Relaxed structures from a DFT study of Ti on W's site at the 1/2⟨111⟩ edge dislocation in W (Im-3m)

They can include metastable forms and reference structures, such as a clean host or a free molecule. Learned potentials proposed many of the starting structures, and made any amorphous part.

The defect in the dipole's cell (TiW608), relaxed in PBEsol with the first 430 atoms held:
609
Lattice="39.8148 0 0 0.4843 31.2347 -2.5757 0 0 7.7272" pbc="T T T"
W 19.298 15.622 -1.289
W 0.711 15.689 -1.291
W 3.355 15.82 -1.294
W 16.659 15.759 -1.286
W 6.01 15.929 -1.294
W 14.012 15.882 -1.284
W 8.679 15.984 -1.291
W 11.351 15.967 -1.287
W 0.592 20.234 -1.29
W 3.272 20.339 -1.292
W 16.762 20.297 -1.286
W 5.967 20.417 -1.292
W 11.377 20.444 -1.288
W 14.076 20.389 -1.286
W 8.672 20.455 -1.29
W 0.388 24.712 -1.285
W 3.152 24.807 -1.289
W 16.925 24.777 -1.291
W 5.909 24.88 -1.291
W 8.663 24.918 -1.29
W 11.415 24.911 -1.289
W 14.168 24.861 -1.289
W 40.011 29.091 -1.287
W 3.028 29.21 -1.289
W 17.08 29.177 -1.29
W 5.849 29.31 -1.29
W 14.257 29.289 -1.29
W 8.653 29.368 -1.291
W 11.45 29.361 -1.29
W 5.374 9.097 -0.057
W 7.901 9.272 -0.063
W 0.574 0.068 -0.001
W 17.627 0.074 -0.002
W 3.426 0.197 -0.001
W 14.772 0.211 -0.003
W 6.273 0.311 -0.003
W 11.928 0.324 0
W 9.102 0.365 -0.002
W 26.237 4.12 -0.001
W 29.012 4.095 0
W 31.789 4.123 0.001
W 23.455 4.192 0
W 34.573 4.195 0
W 20.657 4.295 0.002
W 37.372 4.295 -0.003
W 0.37 4.408 -0.006
W 17.84 4.415 0.005
W 3.21 4.536 -0.01
W 14.991 4.553 0.006
W 6.105 4.687 -0.01
W 12.079 4.715 -0.001
W 9.093 4.819 0
W 23.569 8.638 -0.002
W 26.292 8.576 -0.002
W 29.019 8.553 -0.001
W 31.748 8.574 0.001
W 34.474 8.634 0.002
W 20.855 8.729 0.001
W 37.193 8.722 -0.002
W 18.154 8.838 0.008
W 39.901 8.827 -0.008
W 2.76 8.949 -0.023
W 15.489 8.968 0.026
W 10.375 9.293 0.041
W 29.024 13.022 -0.001
W 31.713 13.048 0.002
W 23.664 13.137 -0.005
W 26.338 13.055 -0.004
W 34.39 13.124 0.003
W 37.052 13.234 0.002
W 21.007 13.252 -0.003
W 18.364 13.384 -0.001
W 39.701 13.363 0
W 2.523 13.502 -0.004
W 15.731 13.528 0.002
W 5.157 13.643 -0.005
W 7.801 13.742 -0.004
W 13.098 13.666 0.002
W 10.452 13.753 0
W 18.472 17.949 0.001
W 39.592 17.923 -0.003
W 2.43 18.047 -0.005
W 5.097 18.148 -0.005
W 15.82 18.071 0.002
W 7.779 18.21 -0.003
W 10.468 18.217 0
W 13.151 18.166 0.002
W 39.41 22.452 0.003
W 2.308 22.552 -0.002
W 5.031 22.632 -0.004
W 15.933 22.578 -0.001
W 7.758 22.681 -0.003
W 10.486 22.687 -0.001
W 13.212 22.651 0
W 39.164 26.873 0.003
W 2.158 26.983 0
W 16.072 27.02 -0.002
W 4.952 27.076 -0.002
W 7.733 27.134 -0.003
W 10.508 27.145 -0.002
W 13.285 27.104 -0.001
W 38.972 31.217 -0.001
W 12.895 9.13 0.063
W 7.845 6.914 1.249
W 36.509 2.071 1.286
W 19.623 2.152 1.289
W 39.346 2.193 1.285
W 2.385 2.325 1.284
W 16.77 2.29 1.288
W 13.895 2.44 1.286
W 5.261 2.468 1.286
W 8.141 2.579 1.282
W 11.014 2.568 1.288
W 28.098 6.325 1.287
W 30.85 6.332 1.288
W 22.591 6.436 1.289
W 25.346 6.362 1.287
W 33.605 6.383 1.288
W 19.829 6.534 1.292
W 36.365 6.465 1.286
W 17.058 6.646 1.3
W 39.13 6.564 1.281
W 2.091 6.674 1.271
W 4.908 6.789 1.259
W 14.248 6.765 1.31
W 11.331 6.902 1.325
W 25.418 10.831 1.284
W 28.12 10.79 1.286
W 30.826 10.796 1.288
W 33.528 10.847 1.29
W 22.728 10.913 1.284
W 36.219 10.936 1.29
W 20.054 11.022 1.287
W 38.894 11.047 1.287
W 17.401 11.149 1.293
W 1.731 11.175 1.279
W 4.355 11.326 1.27
W 14.775 11.3 1.302
W 6.958 11.479 1.267
W 9.565 11.543 1.288
W 12.173 11.461 1.306
W 36.124 15.464 1.291
W 20.178 15.576 1.285
W 38.766 15.598 1.287
W 1.592 15.734 1.284
W 17.539 15.714 1.289
W 14.896 15.844 1.292
W 4.239 15.86 1.281
W 12.24 15.945 1.29
W 6.899 15.955 1.283
W 9.57 15.986 1.287
W 38.631 20.154 1.289
W 1.483 20.271 1.284
W 17.653 20.261 1.288
W 4.169 20.369 1.283
W 6.868 20.435 1.285
W 12.278 20.431 1.289
W 14.973 20.361 1.29
W 9.574 20.457 1.287
W 1.309 24.746 1.289
W 4.072 24.835 1.286
W 15.086 24.836 1.286
W 6.828 24.898 1.285
W 9.58 24.921 1.286
W 12.332 24.899 1.287
W 1.141 29.131 1.288
W 18.025 29.135 1.285
W 3.97 29.246 1.286
W 6.786 29.336 1.285
W 12.383 29.343 1.285
W 15.196 29.255 1.286
W 9.586 29.374 1.285
W 3.644 8.994 2.544
W 6.228 9.16 2.504
W 8.746 9.3 2.54
W 18.579 0.028 2.575
W 1.525 0.112 2.575
W 4.377 0.238 2.574
W 15.724 0.166 2.573
W 7.218 0.338 2.571
W 12.874 0.291 2.574
W 10.042 0.362 2.574
W 27.163 4.106 2.575
W 29.937 4.099 2.576
W 32.716 4.143 2.576
W 24.384 4.164 2.575
W 35.505 4.226 2.575
W 21.591 4.258 2.577
W 38.308 4.331 2.572
W 1.313 4.449 2.568
W 18.781 4.373 2.579
W 15.946 4.505 2.583
W 4.167 4.583 2.566
W 7.089 4.737 2.574
W 13.058 4.661 2.581
W 10.076 4.81 2.566
W 24.476 8.614 2.573
W 27.2 8.563 2.574
W 29.928 8.555 2.576
W 32.656 8.59 2.577
W 21.758 8.696 2.575
W 35.381 8.661 2.577
W 19.052 8.8 2.581
W 38.098 8.755 2.572
W 0.982 8.865 2.564
W 16.375 8.921 2.593
W 13.754 9.07 2.625
W 11.222 9.255 2.642
W 27.232 13.038 2.573
W 29.921 13.024 2.576
W 24.554 13.105 2.571
W 32.607 13.068 2.578
W 21.891 13.211 2.572
W 35.28 13.158 2.579
W 19.244 13.339 2.574
W 37.936 13.276 2.577
W 0.766 13.408 2.574
W 16.608 13.479 2.577
W 3.401 13.55 2.571
W 13.976 13.623 2.578
W 6.037 13.683 2.571
W 11.336 13.732 2.577
W 8.685 13.758 2.573
W 37.831 17.834 2.575
W 19.353 17.905 2.576
W 0.66 17.966 2.572
W 16.705 18.033 2.577
W 3.317 18.084 2.57
W 14.043 18.138 2.578
W 5.99 18.174 2.571
W 8.675 18.219 2.573
W 11.364 18.205 2.576
W 0.498 22.487 2.577
W 16.838 22.548 2.574
W 3.215 22.581 2.572
W 14.12 22.63 2.576
W 5.939 22.653 2.572
W 8.667 22.688 2.573
W 11.395 22.68 2.575
W 40.102 26.911 2.577
W 3.09 27.016 2.574
W 17.005 26.986 2.572
W 5.88 27.1 2.573
W 8.658 27.144 2.573
W 11.433 27.137 2.574
W 14.212 27.08 2.574
W 37.07 31.13 2.574
W 3.022 6.712 3.841
W 5.87 6.835 3.829
W 5.223 11.382 3.842
W 7.826 11.514 3.846
W 34.625 1.996 3.863
W 20.57 2.109 3.864
W 37.454 2.111 3.861
W 0.48 2.236 3.86
W 17.724 2.243 3.864
W 3.342 2.372 3.86
W 14.856 2.39 3.862
W 6.223 2.512 3.862
W 11.973 2.532 3.86
W 9.099 2.584 3.859
W 26.263 6.345 3.862
W 29.015 6.322 3.863
W 31.768 6.345 3.864
W 23.51 6.408 3.863
W 34.524 6.407 3.863
W 20.75 6.499 3.866
W 37.286 6.497 3.86
W 0.238 6.599 3.854
W 17.984 6.607 3.872
W 15.193 6.724 3.884
W 8.96 6.919 3.85
W 12.319 6.864 3.899
W 26.318 10.813 3.861
W 29.022 10.786 3.862
W 31.728 10.808 3.864
W 23.624 10.882 3.859
W 34.427 10.874 3.866
W 20.943 10.983 3.861
W 37.113 10.971 3.865
W 18.283 11.105 3.866
W 39.78 11.088 3.86
W 2.609 11.222 3.852
W 15.648 11.246 3.874
W 13.041 11.413 3.883
W 10.437 11.53 3.874
W 21.058 15.53 3.86
W 37.005 15.508 3.865
W 39.646 15.643 3.862
W 18.419 15.668 3.863
W 2.473 15.778 3.858
W 15.778 15.802 3.867
W 5.124 15.897 3.857
W 13.127 15.916 3.867
W 7.788 15.974 3.86
W 10.46 15.981 3.864
W 39.518 20.195 3.863
W 2.377 20.306 3.859
W 15.868 20.331 3.865
W 5.068 20.395 3.859
W 7.77 20.447 3.861
W 13.178 20.412 3.865
W 10.476 20.453 3.863
W 2.231 24.778 3.863
W 16.005 24.808 3.861
W 4.99 24.859 3.861
W 7.746 24.911 3.861
W 10.498 24.919 3.862
W 13.25 24.882 3.862
W 39.063 29.049 3.864
W 2.086 29.171 3.863
W 16.137 29.217 3.861
W 4.91 29.28 3.861
W 13.319 29.319 3.861
W 7.72 29.356 3.861
W 10.518 29.371 3.861
W 16.676 0.12 5.149
W 5.325 0.277 5.149
W 13.822 0.253 5.149
W 8.161 0.356 5.148
W 36.438 4.259 5.149
W 39.246 4.369 5.146
W 2.259 4.491 5.142
W 5.133 4.634 5.141
W 11.078 4.768 5.137
W 25.384 8.593 5.149
W 39.001 8.79 5.146
W 1.873 8.905 5.135
W 4.513 9.043 5.108
W 7.064 9.223 5.073
W 28.128 13.027 5.149
W 25.445 13.078 5.147
W 22.777 13.173 5.147
W 20.125 13.295 5.148
W 1.645 13.455 5.149
W 4.278 13.598 5.146
W 6.918 13.717 5.147
W 38.711 17.879 5.149
W 1.544 18.008 5.147
W 4.206 18.118 5.146
W 6.884 18.195 5.147
W 4.122 22.608 5.147
W 6.848 22.669 5.148
W 6.806 27.119 5.148
W 9.583 27.148 5.149
W 15.141 27.052 5.149
W 39.438 0.025 5.15
W 2.475 0.155 5.151
W 10.984 0.347 5.151
W 25.311 4.14 5.151
W 28.088 4.098 5.151
W 30.863 4.108 5.152
W 22.524 4.224 5.152
W 33.644 4.167 5.151
W 19.72 4.334 5.154
W 16.896 4.459 5.158
W 14.028 4.606 5.156
W 8.095 4.783 5.159
W 28.11 8.556 5.15
W 30.838 8.562 5.152
W 33.565 8.611 5.153
W 22.663 8.666 5.15
W 36.287 8.69 5.151
W 19.952 8.763 5.154
W 17.263 8.878 5.163
W 14.616 9.017 5.187
W 12.057 9.2 5.225
W 9.556 9.3 5.156
W 30.817 13.033 5.152
W 33.499 13.094 5.154
W 36.167 13.195 5.154
W 38.819 13.319 5.152
W 17.486 13.431 5.151
W 14.854 13.577 5.154
W 12.218 13.703 5.154
W 9.568 13.762 5.15
W 17.589 17.992 5.153
W 14.932 18.106 5.154
W 9.572 18.221 5.15
W 12.259 18.189 5.153
W 1.403 22.52 5.151
W 15.027 22.606 5.151
W 9.577 22.69 5.15
W 12.304 22.668 5.151
W 1.223 26.947 5.152
W 4.022 27.047 5.15
W 12.358 27.123 5.15
W 38.021 31.173 5.15
W 35.567 2.032 6.438
W 21.515 2.067 6.44
W 18.675 2.197 6.44
W 38.399 2.151 6.436
W 1.431 2.28 6.436
W 15.814 2.339 6.439
W 4.301 2.42 6.437
W 12.933 2.49 6.436
W 7.182 2.55 6.436
W 10.057 2.582 6.439
W 27.181 6.332 6.438
W 29.933 6.325 6.439
W 24.428 6.383 6.439
W 32.686 6.362 6.44
W 35.444 6.435 6.438
W 21.671 6.467 6.441
W 38.208 6.53 6.435
W 1.163 6.636 6.426
W 18.907 6.569 6.446
W 3.961 6.749 6.413
W 6.849 6.882 6.393
W 27.219 10.799 6.437
W 29.924 10.788 6.439
W 32.629 10.825 6.441
W 21.835 10.947 6.436
W 24.52 10.855 6.435
W 35.324 10.903 6.442
W 38.005 11.008 6.439
W 0.849 11.131 6.433
W 19.167 11.063 6.44
W 16.523 11.196 6.447
W 3.483 11.273 6.424
W 6.089 11.435 6.417
W 8.694 11.537 6.429
W 35.241 15.422 6.443
W 21.938 15.485 6.435
W 37.886 15.553 6.44
W 16.128 6.685 6.456
W 13.293 6.811 6.466
W 10.273 6.922 6.451
W 13.906 11.357 6.457
W 11.304 11.501 6.455
W 27.282 19.732 -1.305
W 29.899 19.706 -1.276
W 32.5 19.817 -1.267
W 24.682 19.88 -1.309
W 22.069 20.045 -1.298
W 35.109 19.973 -1.275
W 37.745 20.111 -1.284
W 19.427 20.181 -1.29
Ti 28.452 24.301 -1.295
W 25.296 24.424 -1.318
W 34.644 24.495 -1.263
W 22.47 24.557 -1.306
W 37.435 24.605 -1.277
W 19.688 24.675 -1.296
W 25.666 28.747 -1.291
W 28.546 28.659 -1.288
W 31.426 28.701 -1.282
W 34.303 28.829 -1.285
W 22.786 28.901 -1.29
W 19.922 29.046 -1.291
W 37.168 28.964 -1.285
W 31.78 24.373 -1.245
W 26.521 22.036 -0.073
W 26.377 17.536 -0.004
W 29.027 17.48 0
W 31.678 17.529 0.002
W 34.316 17.648 0.003
W 23.74 17.663 -0.005
W 21.109 17.811 -0.002
W 36.95 17.788 0.001
W 29.009 21.931 0.006
W 23.968 22.22 -0.037
W 34.073 22.203 0.039
W 36.72 22.337 0.014
W 21.329 22.365 -0.014
W 18.643 22.481 -0.004
W 27.534 26.476 0.016
W 30.528 26.466 -0.004
W 24.573 26.629 -0.007
W 33.482 26.619 0.012
W 21.703 26.783 -0.009
W 36.343 26.753 0.009
W 18.876 26.911 -0.004
W 27.613 30.89 -0.001
W 30.437 30.887 0.002
W 24.778 30.985 0
W 33.274 30.97 0
W 21.922 31.122 0
W 36.122 31.089 -0.001
W 31.51 22.04 0.073
W 26.289 24.377 1.248
W 25.277 1.923 1.288
W 28.077 1.871 1.288
W 30.875 1.888 1.288
W 22.46 2.025 1.288
W 33.685 1.964 1.288
W 25.469 15.325 1.282
W 28.136 15.261 1.285
W 30.808 15.27 1.29
W 33.472 15.348 1.292
W 22.817 15.44 1.282
W 28.155 19.709 1.278
W 30.767 19.733 1.304
W 25.549 19.823 1.267
W 33.367 19.869 1.307
W 22.943 19.993 1.275
W 35.985 20.021 1.298
W 20.311 20.138 1.283
W 29.736 24.313 1.335
W 32.746 24.417 1.322
W 23.403 24.517 1.269
W 35.581 24.53 1.307
W 20.612 24.637 1.277
W 38.359 24.642 1.296
W 17.846 24.745 1.284
W 26.632 28.694 1.282
W 29.508 28.657 1.296
W 32.382 28.738 1.291
W 23.745 28.849 1.285
W 35.262 28.876 1.291
W 20.874 29 1.285
W 38.117 29.007 1.29
W 27.36 21.976 2.507
W 24.833 22.167 2.525
W 27.26 17.508 2.573
W 29.911 17.486 2.576
W 24.617 17.615 2.571
W 32.558 17.563 2.579
W 35.194 17.695 2.578
W 21.987 17.762 2.573
W 29.837 21.942 2.624
W 32.355 22.097 2.64
W 22.216 22.32 2.557
W 34.948 22.25 2.603
W 19.542 22.444 2.569
W 37.613 22.375 2.585
W 28.535 26.42 2.579
W 31.535 26.519 2.582
W 25.542 26.573 2.57
W 22.653 26.737 2.567
W 34.44 26.666 2.587
W 37.287 26.794 2.583
W 19.816 26.87 2.57
W 25.724 30.948 2.574
W 28.555 30.875 2.576
W 31.381 30.909 2.578
W 34.222 31.007 2.576
W 22.874 31.075 2.576
W 20.017 31.216 2.575
W 26.413 19.774 3.843
W 23.815 19.939 3.847
W 27.279 24.327 3.813
W 24.347 24.475 3.838
W 26.213 1.898 3.864
W 29.009 1.869 3.864
W 31.809 1.908 3.865
W 23.4 1.988 3.863
W 26.356 15.296 3.859
W 29.027 15.256 3.863
W 31.698 15.29 3.867
W 23.7 15.398 3.857
W 34.357 15.384 3.868
W 29.024 19.702 3.867
W 31.632 19.77 3.884
W 34.236 19.922 3.879
W 21.191 20.093 3.856
W 36.863 20.067 3.87
W 18.541 20.222 3.863
W 30.776 24.341 3.91
W 33.703 24.456 3.89
W 21.537 24.596 3.85
W 36.509 24.568 3.879
W 18.767 24.711 3.857
W 39.282 24.677 3.868
W 27.584 28.671 3.858
W 30.461 28.66 3.873
W 24.707 28.795 3.861
W 33.344 28.783 3.866
W 36.215 28.92 3.867
W 21.827 28.952 3.861
W 18.973 29.091 3.861
W 28.142 17.487 5.149
W 25.495 17.572 5.147
W 22.862 17.712 5.147
W 28.203 21.933 5.112
W 25.692 22.111 5.088
W 23.101 22.271 5.123
W 20.438 22.406 5.142
W 17.741 22.515 5.148
W 29.533 26.453 5.139
W 23.606 26.688 5.141
W 20.758 26.828 5.145
W 17.94 26.949 5.148
W 26.67 30.914 5.15
W 30.794 17.504 5.153
W 33.437 17.604 5.155
W 36.072 17.741 5.153
W 20.231 17.858 5.151
W 30.678 21.984 5.218
W 33.213 22.152 5.202
W 35.832 22.294 5.171
W 38.51 22.414 5.158
W 26.538 26.505 5.154
W 32.511 26.567 5.163
W 35.395 26.71 5.162
W 38.228 26.834 5.156
W 29.495 30.876 5.153
W 32.325 30.934 5.152
W 23.826 31.029 5.152
W 35.172 31.048 5.151
W 20.97 31.168 5.152
W 27.146 1.881 6.44
W 29.942 1.875 6.44
W 32.747 1.935 6.44
W 24.34 1.952 6.439
W 27.246 15.275 6.436
W 29.918 15.259 6.441
W 32.585 15.316 6.444
W 24.584 15.36 6.433
